Relaxed point defects in Zr4Ni7Si8 (P-42m)

Each is one defect in a periodic cell, named by the atoms that it adds and removes. Nearby atoms may have rearranged, and its site needn't be the most stable one. Unless it was free, the lattice is the bulk crystal's, which may come from another functional.

One interstitial He atom (HeNi28Si32Zr16), relaxed in PBEsol with the lattice free:
77
Lattice="10.5722 0.0001 0 -5.2861 -5.2862 9.4487 -0.0001 -21.1445 18.8975" pbc="T T T"
Si 9.35 -1.189 1.121
Si 3.97 -1.301 1.213
Zr 1.321 -1.343 2.344
Zr 6.616 -1.33 2.353
Ni 2.642 -5.277 4.718
Ni 5.278 -5.278 4.733
Ni 10.564 -5.278 4.717
Si 1.319 -6.605 5.945
Si -1.334 -3.952 5.945
Si 6.599 -6.588 5.995
Si 3.958 -3.969 5.995
Zr 3.949 -6.629 7.121
Zr 9.227 -6.616 7.113
Si 1.301 -6.587 8.252
Si 6.492 -6.475 8.344
Ni 7.902 -7.94 9.432
Ni 2.628 -10.564 9.457
Ni 7.928 -10.564 9.457
Ni -0.008 -7.901 9.457
Ni 2.654 -7.94 9.482
Ni 5.278 -7.914 9.457
Si 4.073 -11.77 10.571
Si 9.367 -11.778 10.57
Si 1.189 -9.35 10.57
Si 6.483 -9.359 10.571
Zr 1.343 -11.894 11.793
Zr 6.625 -11.911 11.776
Zr -1.359 -9.235 11.793
Zr 3.932 -9.218 11.777
Si -1.318 -11.885 12.92
Si 3.959 -11.883 12.918
Si -3.975 -9.246 12.918
Si 1.302 -9.244 12.92
Ni -0.008 -15.851 14.197
Ni 2.642 -15.852 14.197
Ni 5.278 -15.85 14.182
Ni 7.914 -15.849 14.196
Ni -0.009 -13.201 14.196
Ni 2.646 -13.197 14.203
Ni 5.277 -13.214 14.167
Ni 7.932 -13.218 14.16
Ni 2.628 -10.566 14.167
Si 1.311 -17.169 15.445
Si 6.588 -17.171 15.443
Si -1.327 -14.532 15.445
Si 3.969 -14.53 15.443
Zr -1.354 -17.197 16.587
Zr 3.927 -17.18 16.57
Zr -3.943 -14.521 16.57
Zr 1.338 -14.504 16.587
Si 1.197 -17.056 17.792
Si 6.475 -17.065 17.793
Si -1.213 -14.645 17.792
Si 4.081 -14.636 17.793
Ni 2.655 -21.137 18.906
He 5.278 -21.136 18.906
Ni 7.901 -21.137 18.906
Ni -2.632 -18.475 18.88
Ni -0.008 -18.5 18.906
Ni 2.616 -18.475 18.932
Ni 5.278 -18.513 18.906
Si 1.206 -19.939 20.019
Si 6.587 -19.828 20.11
Zr -1.337 -19.786 21.242
Zr 3.94 -19.799 21.251
Si 3.952 -22.463 22.418
Si -1.328 -22.446 22.369
Si -3.967 -19.81 22.418
Si 1.313 -19.827 22.369
Ni -0.007 -23.773 23.615
Ni 5.28 -23.787 23.645
Ni 7.91 -23.769 23.609
Ni 2.624 -23.791 23.652
Zr -3.965 -25.072 26.019
Zr 1.33 -25.085 26.01
Si 4.064 -25.226 27.242
Si -1.316 -25.114 27.15
